Relaxed surfaces of Ca3Zn4 (Immm)

Miller indices refer to the conventional cell with roughly a = 4.0 Å, b = 4.5 Å, c = 19.4 Å. A slab's termination, or an adsorbate's site, needn't be the most stable one. Unless it was free, the lattice is the bulk crystal's, which may come from another functional.

A (001) slab with Ca beyond the crystal's formula (4 Ca and 4 Zn atoms), relaxed in r2SCAN:
8
Lattice="4.0158 0 0 0 4.4183 0 0 0 24.594" pbc="T T F"
Ca 0 0 7.767
Zn 2.008 2.209 8.768
Zn 2.008 0 10.104
Ca 0 2.209 11.104
Ca 2.008 0 13.49
Zn 0 2.209 14.49
Zn 0 0 15.826
Ca 2.008 2.209 16.827

A (001) slab (6 Ca and 8 Zn atoms), relaxed in r2SCAN:
14
Lattice="4.0158 0 0 0 4.4183 0 0 0 31.7497" pbc="T T F"
Ca 2.008 0 7.559
Zn 0 2.209 8.582
Zn 0 0 9.84
Ca 2.008 2.209 11.113
Zn 0 0 12.344
Zn 0 2.209 13.667
Ca 2.008 0 14.669
Ca 0 2.209 17.081
Zn 2.008 0 18.083
Zn 2.008 2.209 19.406
Ca 0 0 20.636
Zn 2.008 2.209 21.91
Zn 2.008 0 23.168
Ca 0 2.209 24.191

A (001) slab with Ca3 beyond the crystal's formula (6 Ca and 4 Zn atoms), relaxed in r2SCAN:
10
Lattice="4.0158 0 0 0 4.4183 0 0 0 27.0927" pbc="T T F"
Ca 0 0 6.632
Ca 2.008 2.209 9.009
Zn 0 0 9.927
Zn 0 2.209 11.356
Ca 2.008 0 12.343
Ca 0 2.209 14.75
Zn 2.008 0 15.736
Zn 2.008 2.209 17.166
Ca 0 0 18.084
Ca 2.008 2.209 20.461

A (001) slab with Ca2 beyond the crystal's formula (5 Ca and 4 Zn atoms), relaxed in r2SCAN:
9
Lattice="4.0158 0 0 0 4.4183 0 0 0 27.0123" pbc="T T F"
Ca 2.008 0 7.597
Ca 0 2.209 9.98
Zn 2.008 0 10.918
Zn 2.008 2.209 12.262
Ca 0 0 13.506
Zn 2.008 2.209 14.751
Zn 2.008 0 16.094
Ca 0 2.209 17.033
Ca 2.008 0 19.416

A (001) slab with Ca5Zn2 beyond the crystal's formula (14 Ca and 14 Zn atoms), relaxed in r2SCAN:
28
Lattice="4.0158 0 0 0 8.8365 0 0 0 34.168" pbc="T T F"
Ca 0 4.46 7.872
Ca 0 8.795 7.872
Zn 2.008 6.627 8.748
Zn 2.008 4.465 10.183
Zn 2.008 8.789 10.183
Ca 0 2.209 11.057
Ca 0 6.627 11.151
Ca 2.008 0.025 13.511
Ca 2.008 4.393 13.511
Zn 0 2.209 14.528
Zn 0 6.627 14.494
Zn 0 0.002 15.836
Zn 0 4.416 15.836
Ca 2.008 2.209 17.1
Ca 2.008 6.627 17.068
Zn 0 4.421 18.332
Zn 0 8.834 18.332
Zn 0 6.627 19.64
Zn 0 2.209 19.674
Ca 2.008 4.443 20.657
Ca 2.008 8.811 20.657
Ca 0 2.209 23.017
Ca 0 6.627 23.111
Zn 2.008 0.047 23.985
Zn 2.008 4.371 23.985
Zn 2.008 2.209 25.42
Ca 0 0.042 26.296
Ca 0 4.377 26.296

A (001) slab (3 Ca and 4 Zn atoms), relaxed in RPBE:
7
Lattice="4.1058 0 0 0 4.5262 0 0 0 22.3904" pbc="T T F"
Ca 2.053 0 7.584
Zn 0 2.263 8.551
Zn 0 0 9.909
Ca 2.053 2.263 11.195
Zn 0 0 12.482
Zn 0 2.263 13.839
Ca 2.053 0 14.807
